Relaxed structures from a DFT study of one CH4 molecule in densified amorphous SiO2

They can include metastable forms, forms that only their symmetry keeps from distorting, and reference structures, such as a clean host or a free molecule. Many lattices were held, and may come from another functional. Learned potentials proposed many of the starting structures, and made any amorphous part.

A cell of the film with one added CH4 (1 C, 4 H, 80 O and 40 Si atoms), relaxed in r2SCAN+rVV10:
125
Lattice="11.391 0.0781 -0.3964 0.078 11.807 0.0343 -0.3978 0.0346 11.3801" pbc="T T T"
Si 10.956 3.847 -0.219
Si 6.998 1.048 -0.128
O 3.021 8.873 0.061
Si 4.112 0.879 0.169
Si 2.367 4.941 0.153
O 11.253 2.319 0.258
Si 6.603 3.996 0.294
O 7.716 5.18 0.287
O 7.339 2.553 0.374
Si 10.658 10.661 0.357
Si 4.407 9.602 0.513
O 0.853 10.27 0.668
O 3.97 11.156 0.655
O 2.316 6.318 1.004
O 9.844 9.416 0.977
O 2.912 3.805 1.147
O 10.451 4.621 1.131
O 7.16 11.748 1.093
O 10.221 0.12 1.257
O 4.36 1.751 1.515
O 5.552 4.098 1.526
Si 10.787 1.579 1.628
O 5.016 8.974 1.876
Si 4.203 3.299 1.954
O 8.776 7.422 2.218
O 9.661 2.489 2.362
O 6.308 6.643 2.423
Si 9.257 8.951 2.41
Si 9.792 4.101 2.53
Si 2.327 6.778 2.56
Si 7.136 11.312 2.647
O 1.289 8.026 2.678
O 8.364 4.819 2.762
O 8.009 9.932 2.828
Si 7.824 6.332 2.943
Si 5.263 7.787 2.943
O 0.626 1.338 3.051
O 3.803 7.145 3.107
O 5.603 11.184 3.195
O 2.98 0.35 3.39
O 7.752 0.729 3.423
O 3.904 3.553 3.517
O 1.997 5.506 3.514
O 10.469 8.932 3.505
O 0.964 10.583 3.732
O 10.728 4.405 3.811
Si 1.455 0.283 3.94
Si 0.698 8.985 3.866
Si 4.281 11.356 4.109
Si 2.891 4.47 4.403
O 5.887 8.271 4.379
O 7.871 6.586 4.538
O 3.604 9.944 4.566
Si 8.008 0.757 5.008
O 1.764 3.539 5.089
O 1.529 8.444 5.169
O 9.487 0.211 5.334
O 4.549 0.354 5.437
Si 6.84 7.448 5.43
O 1.41 0.702 5.508
Si 0.22 3.855 5.471
O 3.778 5.211 5.531
O 7.716 2.188 5.707
O 11.034 2.572 5.743
O 7.101 11.451 5.699
Si 2.807 9.228 5.788
O 5.983 6.422 6.317
O 9.973 7.094 6.333
O 5.794 3.781 6.426
O 7.711 8.425 6.4
O 3.985 8.381 6.546
O 10.062 9.715 6.533
O 0.246 5.035 6.58
Si 5.002 5.18 6.589
Si 5.766 11.78 6.55
Si 0.603 1.345 6.767
Si 9.933 11.299 6.777
O 2.141 10.214 6.902
Si 6.755 2.608 6.961
Si 9.241 8.391 6.956
Si 10.488 5.764 7.09
H 2.45 6.65 7.063
O 9.348 4.63 7.305
O 5.932 1.283 7.427
O 5.428 10.455 7.362
O -0.152 0.131 7.541
Si 4.729 9.074 7.811
H 1.258 7.679 7.883
O 8.808 11.577 7.916
O 1.403 2.063 7.998
C 2.036 6.923 8.026
O 4.467 5.305 8.108
O 7.567 3.082 8.273
O 3.079 0.218 8.436
H 1.618 6.043 8.489
Si 2.473 10.556 8.453
O 10.89 6.199 8.602
O 5.785 8.193 8.63
O 9.36 8.286 8.586
Si 8.567 4.273 8.677
H 2.808 7.311 8.682
O 3.673 2.92 8.764
O 3.597 9.49 8.88
Si 2.653 1.691 8.964
O 7.75 5.61 9.136
Si 4.1 4.365 9.358
Si 8.421 11.254 9.45
Si 10.352 7.399 9.549
O 7.423 10.008 9.583
O 1.313 10.332 9.553
O 9.5 3.833 9.932
Si 6.395 8.851 9.992
O 7.654 0.731 10.094
O 9.799 10.927 10.215
O 5.391 4.149 10.29
O 2.945 5.071 10.25
O 0.2 8.154 10.544
O 2.508 1.486 10.595
Si 7.894 6.3 10.608
O 5.084 1.025 10.673
O 9.46 6.747 10.743
O 7.031 7.635 10.809
Si 1.173 9.405 10.893
O 5.247 9.524 10.881
O 0.506 4.527 11.035

A cell of the film with one added CH4 (1 C, 4 H, 80 O and 40 Si atoms), relaxed in r2SCAN+rVV10:
125
Lattice="11.391 0.0781 -0.3964 0.078 11.807 0.0343 -0.3978 0.0346 11.3801" pbc="T T T"
Si 7.015 1.077 -0.161
Si 10.903 4.013 -0.074
Si 4.135 0.883 0.134
Si 2.348 5.012 0.111
O 3.008 8.931 0.114
Si 6.59 4.057 0.241
O 7.34 2.613 0.26
O 7.693 5.256 0.267
O 11.28 2.508 0.406
Si 10.643 10.709 0.375
Si 4.43 9.61 0.521
O 4.029 11.17 0.649
O 0.856 10.409 0.679
O 2.944 3.837 1.028
O 2.405 6.371 0.99
O 9.911 9.458 1.07
O 7.16 11.82 1.107
O 10.161 0.234 1.163
O 10.435 4.759 1.297
O 4.356 1.768 1.47
O 5.57 4.106 1.501
Si 10.767 1.641 1.665
Si 4.202 3.319 1.883
O 5.036 8.971 1.879
O 8.715 7.448 2.187
O 9.658 2.532 2.45
Si 9.238 8.957 2.443
O 6.253 6.637 2.46
Si 9.757 4.146 2.646
Si 2.323 6.796 2.553
O 1.233 7.996 2.677
Si 7.122 11.342 2.652
O 8.301 4.825 2.794
O 8.009 9.971 2.831
Si 7.786 6.35 2.937
O 0.62 1.283 3.033
Si 5.239 7.806 2.979
O 3.759 7.216 3.165
O 5.6 11.151 3.202
O 2.993 0.244 3.308
O 3.875 3.543 3.441
O 7.688 0.756 3.469
O 1.989 5.491 3.459
O 10.422 8.874 3.567
O 0.923 10.53 3.691
Si 1.471 0.21 3.863
Si 0.648 8.94 3.877
O 10.651 4.443 3.959
Si 4.279 11.313 4.117
Si 2.879 4.451 4.346
O 5.877 8.279 4.415
O 7.889 6.628 4.525
O 3.611 9.905 4.618
O 1.752 3.516 5.021
Si 7.963 0.732 5.051
O 1.482 8.422 5.184
O 9.45 0.176 5.306
O 4.542 0.347 5.429
O 1.505 0.653 5.414
Si 6.839 7.43 5.442
Si 0.245 3.831 5.52
O 3.783 5.17 5.467
O 11.096 2.507 5.739
O 7.694 2.156 5.778
Si 2.777 9.171 5.805
O 7.076 11.411 5.753
O 5.984 6.365 6.284
O 9.985 7.001 6.356
O 7.713 8.365 6.443
O 5.746 3.735 6.514
O 10.052 9.642 6.461
Si 4.964 5.155 6.567
O 3.864 8.222 6.583
Si 5.716 11.723 6.577
Si 0.688 1.248 6.671
O 0.371 4.984 6.657
Si 9.964 11.227 6.708
Si 9.26 8.322 6.943
O 2.165 10.189 6.92
Si 6.732 2.572 7.031
Si 10.647 5.768 7.172
O 5.304 10.351 7.292
O 0.02 11.786 7.385
O 5.922 1.22 7.478
O 9.55 4.623 7.525
Si 4.654 8.953 7.806
O 1.56 1.927 7.86
O 8.902 11.537 7.901
O 4.35 5.353 8.048
H 10.244 1.969 8.132
O 7.594 3.104 8.299
O 3.215 0.134 8.474
Si 2.507 10.517 8.471
O 5.755 8.126 8.623
O 9.411 8.271 8.573
O 3.701 2.925 8.765
Si 8.568 4.303 8.763
Si 2.75 1.632 8.917
O 3.525 9.341 8.893
O -0.184 6.306 8.963
C 10.662 1.766 9.118
O 7.714 5.657 9.1
Si 4.029 4.417 9.316
O 7.344 10.031 9.432
Si 8.419 11.219 9.408
H -0.19 0.746 9.517
Si 10.447 7.448 9.544
O 1.335 10.399 9.578
H 9.854 1.724 9.836
H -0.039 2.489 9.766
Si 6.386 8.854 9.941
O 7.669 0.7 10.075
O 2.815 5.123 10.128
O 9.361 3.995 10.151
O 9.731 10.801 10.236
O 5.319 4.277 10.276
O 2.53 1.455 10.544
O 5.105 1.038 10.637
Si 7.926 6.341 10.572
O 0.193 8.26 10.634
O 9.519 6.721 10.673
O 7.131 7.717 10.777
Si 1.181 9.503 10.941
O 5.246 9.503 10.861
O 0.427 4.685 11.116

A cell of the film with one added CH4 (1 C, 4 H, 80 O and 40 Si atoms), relaxed in r2SCAN+rVV10:
125
Lattice="11.391 0.0781 -0.3964 0.078 11.807 0.0343 -0.3978 0.0346 11.3801" pbc="T T T"
Si 10.991 3.884 -0.195
Si 6.979 1.096 -0.125
Si 2.31 4.983 0.037
Si 4.123 0.845 0.131
Si 6.514 4.096 0.138
O 3.014 8.891 0.129
O 7.67 5.237 0.215
O 11.333 2.364 0.277
O 7.22 2.643 0.296
Si 10.668 10.721 0.367
Si 4.428 9.588 0.548
O 0.873 10.375 0.705
O 4.011 11.144 0.681
O 2.788 3.738 0.931
O 2.287 6.3 0.978
O 9.876 9.479 1.008
O 7.06 0.065 1.13
O 10.199 0.195 1.231
O 10.619 4.68 1.182
O 5.35 4.228 1.261
O 4.359 1.771 1.437
Si 10.815 1.626 1.627
Si 4.092 3.325 1.767
O 5.039 8.981 1.917
O 8.744 7.515 2.168
O 9.69 2.561 2.338
O 6.31 6.642 2.417
Si 9.252 9.019 2.419
Si 9.873 4.168 2.534
Si 2.294 6.782 2.527
O 8.475 4.939 2.652
O 1.267 8.04 2.654
Si 7.122 11.369 2.698
O 8.009 9.996 2.837
H 6.84 3.026 2.862
Si 7.85 6.394 2.9
Si 5.252 7.763 2.957
O 0.631 1.333 3.067
O 3.781 7.131 3.06
O 5.597 11.189 3.247
O 3.732 3.55 3.308
O 2.992 0.324 3.421
O 7.737 0.737 3.541
O 1.936 5.537 3.507
O 10.452 8.944 3.527
H 6.018 4.386 3.665
O 0.967 10.572 3.728
C 6.525 3.435 3.817
Si 1.458 0.27 3.946
O 10.723 4.431 3.881
Si 0.681 8.98 3.859
Si 4.282 11.347 4.175
H 5.84 2.744 4.304
Si 2.857 4.459 4.312
H 7.403 3.589 4.431
O 5.851 8.207 4.418
O 7.91 6.612 4.499
O 3.622 9.931 4.666
Si 8.001 0.673 5.123
O 1.777 3.526 5.064
O 1.499 8.418 5.159
O 9.49 0.116 5.358
O 3.89 5.118 5.358
Si 6.854 7.394 5.434
O 4.566 0.372 5.486
O 1.407 0.675 5.515
Si 0.254 3.857 5.503
O 11.051 2.571 5.76
Si 2.767 9.172 5.825
O 7.079 11.363 5.787
O 7.772 2.051 5.937
O 6.04 6.308 6.294
O 9.962 7.025 6.359
O 7.71 8.365 6.426
Si 4.991 5.11 6.537
O 5.763 3.685 6.62
O 0.365 5.043 6.605
O 3.851 8.226 6.615
O 10.07 9.661 6.593
Si 5.733 11.707 6.622
Si 0.602 1.32 6.77
Si 9.955 11.248 6.816
O 2.097 10.156 6.938
Si 9.241 8.329 6.982
Si 6.751 2.514 7.119
Si 10.64 5.782 7.148
O 5.298 10.343 7.323
O 9.57 4.605 7.483
O -0.136 0.101 7.552
O 5.93 1.172 7.56
Si 4.643 8.957 7.838
O 8.835 11.591 7.941
O 1.415 2.03 7.99
O 4.251 5.35 7.953
O 3.105 0.179 8.409
O 7.623 3.06 8.356
Si 2.465 10.527 8.475
O 5.759 8.143 8.648
O 9.361 8.235 8.614
Si 8.614 4.261 8.737
O 3.641 2.925 8.788
Si 2.665 1.654 8.947
O -0.189 6.32 8.938
O 3.522 9.389 8.915
O 7.789 5.628 9.083
Si 4.017 4.433 9.252
O 7.361 10.064 9.518
Si 8.415 11.274 9.465
Si 10.44 7.425 9.553
O 1.323 10.382 9.606
Si 6.403 8.86 9.969
O 9.429 3.83 10.067
O 5.391 4.293 10.086
O 2.887 5.18 10.142
O 7.686 0.748 10.154
O 9.786 10.906 10.223
O 5.091 0.975 10.626
O 2.502 1.406 10.564
Si 7.944 6.323 10.552
O 0.182 8.244 10.64
O 9.541 6.668 10.686
O 7.164 7.704 10.759
O 0.448 4.594 10.903
O 5.251 9.475 10.897
Si 1.186 9.473 10.957

A cell of the film with one added CH4 (1 C, 4 H, 80 O and 40 Si atoms), relaxed in r2SCAN+rVV10:
125
Lattice="11.391 0.0781 -0.3964 0.078 11.807 0.0343 -0.3978 0.0346 11.3801" pbc="T T T"
Si 7.005 1.001 -0.12
Si 11.04 3.771 -0.124
Si 2.371 4.92 0.107
Si 4.152 0.834 0.174
Si 6.641 3.972 0.247
O 3.025 8.866 0.184
O 7.347 2.516 0.337
O 7.782 5.13 0.25
Si 10.685 10.712 0.396
Si 4.46 9.539 0.561
O 4.069 11.106 0.65
O 0.028 2.209 0.812
O 0.899 10.406 0.764
O 2.248 6.265 1.001
O 9.912 9.446 1.009
O 2.991 3.793 1.069
O 7.104 11.71 1.116
O 10.61 4.629 1.196
O 10.166 0.158 1.28
O 4.391 1.709 1.516
O 5.61 4.07 1.497
Si 10.804 1.564 1.73
Si 4.256 3.272 1.907
O 8.804 7.418 2.028
O 5.045 8.959 1.952
O 9.682 2.527 2.404
O 6.325 6.631 2.427
Si 9.265 8.923 2.383
Si 9.895 4.134 2.569
Si 2.314 6.71 2.561
O 8.482 4.9 2.733
O 1.275 7.951 2.736
Si 7.087 11.221 2.656
O 7.971 9.842 2.8
Si 7.879 6.391 2.856
Si 5.26 7.74 2.985
O 3.803 7.083 3.062
O 0.583 1.245 3.198
O 5.575 11.101 3.26
O 2.97 0.236 3.457
O 7.736 0.589 3.464
O 3.958 3.507 3.468
O 2.036 5.429 3.521
O 10.43 8.843 3.53
O 10.865 4.386 3.835
O 0.94 10.489 3.812
Si 0.662 8.894 3.924
Si 1.45 0.18 4.026
Si 4.27 11.264 4.205
Si 2.962 4.401 4.386
O 7.979 6.845 4.404
O 5.811 8.198 4.461
O 3.592 9.861 4.717
H 7.774 4.172 4.758
Si 7.937 0.549 5.052
O 1.868 3.447 5.093
H 9.132 5.213 5.216
O 1.465 8.356 5.246
O 9.45 0.101 5.371
Si 6.88 7.417 5.434
O 4.573 0.292 5.51
Si 0.347 3.827 5.503
C 8.483 4.417 5.541
O 3.88 5.125 5.493
O 1.442 0.6 5.592
O 7.522 1.945 5.724
O 11.121 2.556 5.777
H 9.05 3.537 5.801
O 7.067 11.222 5.767
Si 2.746 9.113 5.891
O 6.104 6.258 6.248
H 7.935 4.788 6.4
O 10 6.928 6.464
O 7.742 8.311 6.492
O 0.461 5.036 6.587
Si 5.045 5.093 6.608
O 10.089 9.607 6.565
Si 5.751 11.627 6.636
O 5.748 3.629 6.66
O 3.832 8.167 6.68
Si 0.621 1.28 6.817
Si 9.939 11.196 6.805
Si 9.286 8.271 7.017
O 2.107 10.114 7.01
Si 6.755 2.438 7.066
Si 10.828 5.761 7.247
O 5.308 10.281 7.366
O -0.176 0.08 7.567
O 5.969 1.093 7.576
O 9.95 4.528 7.811
Si 4.645 8.902 7.886
O 8.814 11.477 7.939
O 1.427 1.972 8.05
O 4.418 5.336 8.081
O 7.815 2.931 8.191
O 3.137 0.148 8.479
Si 2.493 10.498 8.539
O 9.438 8.211 8.648
O 5.766 8.065 8.662
O 3.665 2.908 8.801
Si 8.757 4.094 8.793
Si 2.696 1.632 8.996
O 0.05 6.431 8.956
O 3.548 9.357 8.98
O 7.844 5.42 9.096
Si 4.086 4.382 9.339
Si 8.432 11.179 9.475
Si 10.532 7.412 9.578
O 7.408 9.946 9.572
O 1.347 10.366 9.664
Si 6.44 8.739 9.987
O 7.67 0.654 10.124
O 9.446 3.617 10.181
O 2.928 5.129 10.195
O 9.819 10.896 10.245
O 5.397 4.169 10.26
Si 8.025 6.183 10.532
O 2.531 1.422 10.62
O 9.626 6.536 10.617
O 5.103 1 10.651
O 7.219 7.552 10.71
O 0.17 8.268 10.762
O 5.295 9.332 10.94
O 0.53 4.437 10.978
Si 1.204 9.479 11.029

A cell of the film with one added CH4 (1 C, 4 H, 80 O and 40 Si atoms), relaxed in r2SCAN+rVV10:
125
Lattice="11.6422 0.1301 0.0149 0.13 11.452 -0.1312 0.0149 -0.1336 11.8548" pbc="T T T"
O 8.41 1.794 0.005
Si 2.752 4.297 -0.017
O 10.108 4.638 -0.028
Si 9.219 5.991 0.141
O 0.287 7.152 0.189
Si 2.792 1.473 0.294
Si 11.324 3.611 0.275
O 7.649 5.673 0.346
O 10.332 11.391 0.477
O 4.055 0.52 0.605
O 3.134 5.707 0.693
O 3.199 2.966 0.815
Si 5.677 11.442 0.752
Si 3.605 7.243 0.947
Si 6.717 4.498 0.988
O 1.51 0.926 1.102
O 5.218 7.38 1.072
Si 6.33 8.542 1.292
Si 7.851 1.877 1.52
O 9.709 6.774 1.481
O 5.633 10.009 1.543
O 6.456 1.069 1.676
Si 11.298 7.046 1.691
O 7.682 3.449 1.765
O 11.264 3.282 1.865
Si 10.117 11.482 2.068
O 5.716 4.864 2.221
O 0.339 5.601 2.307
O 2.976 7.821 2.328
O 2.314 10.347 2.409
Si 1.338 0.252 2.544
O 9.014 1.307 2.489
O 7.218 8.089 2.566
O 9.392 10.213 2.746
O 11.567 11.528 2.749
O 11.515 8.199 2.783
Si 11.416 4.406 3.039
Si 2.79 9.1 3.308
O 1.833 1.294 3.679
Si 5.894 4.373 3.772
O 10.003 4.641 3.772
O 5.78 2.767 4.038
O 0.965 3.809 4.007
Si 7.627 7.936 4.127
O 4.15 9.562 4.055
O 7.36 4.772 4.295
O 8.83 6.873 4.374
Si 0.164 8.233 4.365
Si 9.39 10.17 4.38
O 1.683 8.788 4.451
O 11.008 2.093 4.585
Si 0.95 2.311 4.586
O 4.709 5.079 4.599
Si 8.836 5.274 4.684
O 8.067 9.357 4.762
O 5.413 0.283 4.887
O 10.714 9.416 4.927
O 9.154 0.221 5.091
O 6.4 7.497 5.057
Si 5.453 1.849 5.325
O 0.101 6.871 5.261
Si 4.548 10.556 5.269
O 2.316 5.509 5.615
Si 10.219 1.26 5.711
Si 3.88 5.724 5.806
O 4.024 2.277 5.948
O 4.041 7.343 5.889
O 3.233 11.29 5.896
O 1.527 2.184 6.073
O 9.075 4.851 6.234
Si 5.47 8.002 6.27
Si 1.065 6.177 6.378
O 5.31 9.61 6.366
O 11.379 0.421 6.451
Si 2.837 1.367 6.551
O 6.452 2.061 6.565
O 9.493 2.281 6.711
H 8.84 8.076 6.902
O 0.368 4.946 7.144
O 4.418 5.177 7.251
Si 9.143 3.712 7.387
H 10.1 6.943 7.414
O 1.523 7.248 7.504
O 0.576 9.637 7.615
O 5.942 7.298 7.671
C 9.234 7.514 7.749
Si 11.374 11.12 7.731
O 9.768 10.738 7.773
O 2.73 1.295 8.146
Si 6.772 2.213 8.142
H 8.476 6.831 8.13
O 7.768 3.487 8.198
Si 5.055 6.133 8.409
H 9.516 8.208 8.533
Si 1.236 8.486 8.5
O 7.434 0.799 8.557
O 10.182 4.057 8.568
Si 0.089 4.365 8.627
Si 8.614 11.111 8.859
O 0.316 0.498 8.968
O 0.992 3.083 9.003
Si 1.536 1.565 9.207
O 5.557 2.586 9.175
O 2.602 9.05 9.181
O 3.913 6.852 9.293
O 5.847 5.187 9.447
O 7.757 9.813 9.362
O 0.285 5.535 9.731
O 0.17 8.105 9.671
Si 3.758 8.287 10.02
O 5.19 9.052 9.984
O 9.499 0.243 10.079
Si 5.235 3.852 10.156
O 3.631 4.053 10.437
Si 11.342 6.955 10.539
Si 6.638 9.578 10.514
O 2.294 1.367 10.621
O 9.717 6.781 10.732
O 6.402 11.042 11.173
O 10.999 2.111 11.315
Si 9.828 0.992 11.42
O 3.218 8.044 11.531
O 5.942 3.679 11.61
O 1.147 3.964 11.704
O 7.153 8.584 11.724

A cell of the film with one added CH4 (1 C, 4 H, 80 O and 40 Si atoms), relaxed in r2SCAN+rVV10:
125
Lattice="11.6422 0.1301 0.0149 0.13 11.452 -0.1312 0.0149 -0.1336 11.8548" pbc="T T T"
O 8.352 1.971 0.029
Si 2.795 4.309 -0.022
O 10.144 4.633 -0.007
Si 9.234 5.976 0.118
O 0.299 7.097 0.149
Si 2.861 1.514 0.322
Si 11.348 3.596 0.321
O 7.663 5.674 0.331
O 10.027 11.438 0.469
O 4.068 0.49 0.612
O 3.153 5.722 0.694
H 0.405 9.769 0.7
O 3.34 3.001 0.783
Si 5.7 11.438 0.757
Si 3.645 7.252 0.939
Si 6.701 4.538 0.996
O 5.251 7.382 1.115
O 1.591 1.116 1.216
Si 6.368 8.543 1.305
O 9.716 6.793 1.441
Si 7.812 1.946 1.558
O 5.676 10.012 1.558
O 6.441 1.095 1.675
Si 11.307 7.031 1.661
O 7.631 3.508 1.842
O 11.238 3.281 1.91
Si 9.897 0.09 2.203
O 5.703 4.923 2.228
O 0.315 5.59 2.324
O 2.974 7.877 2.277
O 2.273 10.394 2.421
O 8.953 1.373 2.549
Si 1.321 0.314 2.57
O 7.286 8.099 2.557
O 11.393 0.169 2.766
O 11.526 8.191 2.752
O 9.376 10.252 2.781
Si 11.394 4.404 3.079
Si 2.783 9.134 3.285
O 1.795 1.262 3.79
Si 5.892 4.378 3.763
O 9.992 4.632 3.837
O 5.754 2.769 4.017
O 0.941 3.8 4.049
O 4.14 9.594 4.037
Si 7.641 7.932 4.13
O 7.345 4.76 4.34
Si 0.177 8.21 4.339
O 8.824 6.86 4.419
O 1.693 8.767 4.428
Si 9.398 10.162 4.409
O 10.989 2.081 4.636
O 4.697 5.075 4.579
Si 0.926 2.314 4.658
Si 8.817 5.263 4.741
O 8.087 9.334 4.798
O 5.418 0.292 4.92
O 10.739 9.405 4.909
O 6.359 7.506 4.984
O 9.151 0.196 5.155
O 0.107 6.844 5.234
Si 5.436 1.87 5.322
Si 4.543 10.56 5.274
O 2.32 5.451 5.597
Si 10.207 1.247 5.763
Si 3.878 5.698 5.797
O 3.998 2.276 5.94
O 4.032 7.317 5.892
O 3.229 11.285 5.91
O 1.51 2.193 6.144
Si 5.466 7.981 6.235
O 9.04 4.867 6.307
Si 1.069 6.131 6.345
O 5.298 9.587 6.354
O 11.371 0.42 6.509
Si 2.833 1.359 6.573
O 6.43 2.147 6.554
O 9.47 2.276 6.738
O 0.363 4.925 7.145
O 4.447 5.14 7.225
Si 9.132 3.697 7.435
O 1.586 7.21 7.431
O 6.003 7.254 7.606
O 0.632 9.611 7.588
Si 11.414 11.077 7.769
O 9.824 10.656 7.86
Si 6.759 2.179 8.137
O 2.764 1.258 8.172
O 7.785 3.422 8.275
O 7.376 0.708 8.434
Si 5.118 6.097 8.361
Si 1.272 8.421 8.44
O 10.198 4.029 8.593
Si 0.113 4.308 8.624
Si 8.614 11.115 8.845
O 0.362 0.434 9.017
O 1.004 3.021 8.998
O 2.627 8.98 9.148
Si 1.57 1.519 9.237
O 5.563 2.544 9.201
O 3.988 6.83 9.246
O 5.895 5.147 9.405
O 7.822 9.801 9.4
O 0.148 7.954 9.518
O 0.341 5.433 9.76
O 5.237 9.055 9.934
O 9.405 0.461 10.015
Si 3.823 8.258 9.969
Si 5.253 3.844 10.147
O 3.646 4.084 10.411
Si 11.359 6.874 10.496
Si 6.67 9.572 10.516
O 2.319 1.357 10.66
O 9.731 6.724 10.675
H 11.51 9.837 10.898
O 6.427 11.035 11.18
H 1.591 9.44 11.256
Si 9.716 1.088 11.421
O 10.996 2.09 11.381
O 3.311 8.017 11.486
C 0.687 9.955 11.549
H 0.841 11.025 11.526
O 5.939 3.71 11.616
O 7.163 8.57 11.723
O 1.192 3.912 11.765

A cell of the film with one added CH4 (1 C, 4 H, 80 O and 40 Si atoms), relaxed in r2SCAN+rVV10:
125
Lattice="11.6422 0.1301 0.0149 0.13 11.452 -0.1312 0.0149 -0.1336 11.8548" pbc="T T T"
H 10.493 9.516 -0.057
Si 9.184 5.848 0.046
O 0.235 7.078 0.037
H 8.858 10.194 0.057
Si 11.345 3.564 0.172
Si 2.805 1.48 0.254
O 7.604 5.611 0.276
O 4.08 0.557 0.596
O 3.097 5.708 0.584
O 10.518 0.197 0.699
O 3.194 2.987 0.742
H 9.159 8.59 0.68
Si 5.691 11.434 0.706
Si 6.682 4.434 0.931
Si 3.567 7.23 0.865
O 1.535 0.941 1.083
O 5.157 7.321 1.143
Si 6.251 8.511 1.181
O 9.715 6.61 1.381
Si 7.911 1.844 1.479
O 5.617 9.995 1.478
O 6.529 1.011 1.625
Si 11.292 6.966 1.561
O 7.688 3.412 1.682
O 11.305 3.229 1.767
Si 10.11 0.138 2.242
O 5.699 4.766 2.186
O 0.383 5.547 2.175
O 2.867 7.816 2.205
O 7.262 8.101 2.386
O 2.367 10.365 2.358
Si 1.407 0.276 2.535
O 9.059 1.357 2.507
O 11.467 8.126 2.661
O 9.484 10.277 2.668
Si 11.451 4.367 2.936
O 11.662 11.542 2.857
Si 2.763 9.069 3.225
O 1.936 1.331 3.641
Si 5.937 4.308 3.741
O 10.042 4.63 3.675
O 1.002 3.808 3.921
Si 7.635 7.945 3.963
O 4.13 9.471 3.994
O 5.879 2.707 4.056
O 7.407 4.756 4.212
O 8.845 6.889 4.214
Si 0.133 8.16 4.244
O 1.638 8.749 4.343
Si 9.415 10.158 4.293
O 11.075 2.103 4.546
Si 1.017 2.326 4.542
O 4.747 4.999 4.573
Si 8.878 5.3 4.569
O 8.06 9.368 4.603
O 5.4 0.211 4.772
O 10.695 9.334 4.847
O 6.405 7.493 4.89
O 9.212 0.195 5.041
O 0.1 6.782 5.123
Si 4.544 10.491 5.184
Si 5.505 1.747 5.299
Si 10.233 1.284 5.646
O 2.343 5.452 5.554
Si 3.906 5.662 5.76
O 4.076 7.279 5.822
O 3.241 11.243 5.819
O 4.095 2.21 5.941
O 1.597 2.191 6.025
O 9.128 4.965 6.145
Si 5.512 7.951 6.154
Si 1.051 6.103 6.262
O 5.325 9.556 6.277
O 11.37 0.494 6.469
Si 2.875 1.318 6.504
O 9.418 2.344 6.526
O 6.492 1.804 6.569
O 0.356 4.865 7.022
Si 9.118 3.765 7.241
O 4.449 5.131 7.209
O 1.465 7.199 7.38
O 6.029 7.236 7.541
O 0.499 9.593 7.496
Si 11.356 11.104 7.695
O 9.745 10.766 7.752
O 7.693 3.581 7.976
O 2.734 1.202 8.095
Si 6.811 2.224 8.096
Si 5.105 6.125 8.325
Si 1.115 8.414 8.379
O 10.161 3.992 8.45
Si 0.08 4.274 8.504
O 7.612 0.963 8.707
O 0.986 2.998 8.886
Si 8.636 11.115 8.888
O 0.338 0.404 8.966
O 5.57 2.604 9.09
O 3.949 6.898 9.144
O 2.436 8.977 9.132
Si 1.546 1.496 9.159
O 7.646 9.855 9.23
O 5.85 5.204 9.421
O 11.631 8.12 9.493
O 0.291 5.443 9.606
O 5.033 9.222 9.733
Si 3.699 8.308 9.882
Si 5.226 3.851 10.085
O 9.564 0.015 10.18
O 3.618 4.048 10.341
Si 11.274 6.835 10.397
Si 6.487 9.61 10.35
O 2.312 1.345 10.577
O 9.666 6.559 10.58
H 9.197 8.745 10.784
O 11.056 2.121 11.114
O 6.364 11.041 11.103
Si 9.936 0.979 11.375
O 3.288 8.042 11.429
O 5.901 3.63 11.549
O 6.832 8.486 11.498
O 1.141 3.958 11.597
Si 2.754 4.16 11.739
O 8.515 1.599 11.83
O 10.074 4.364 11.75
C 9.447 9.152 11.753
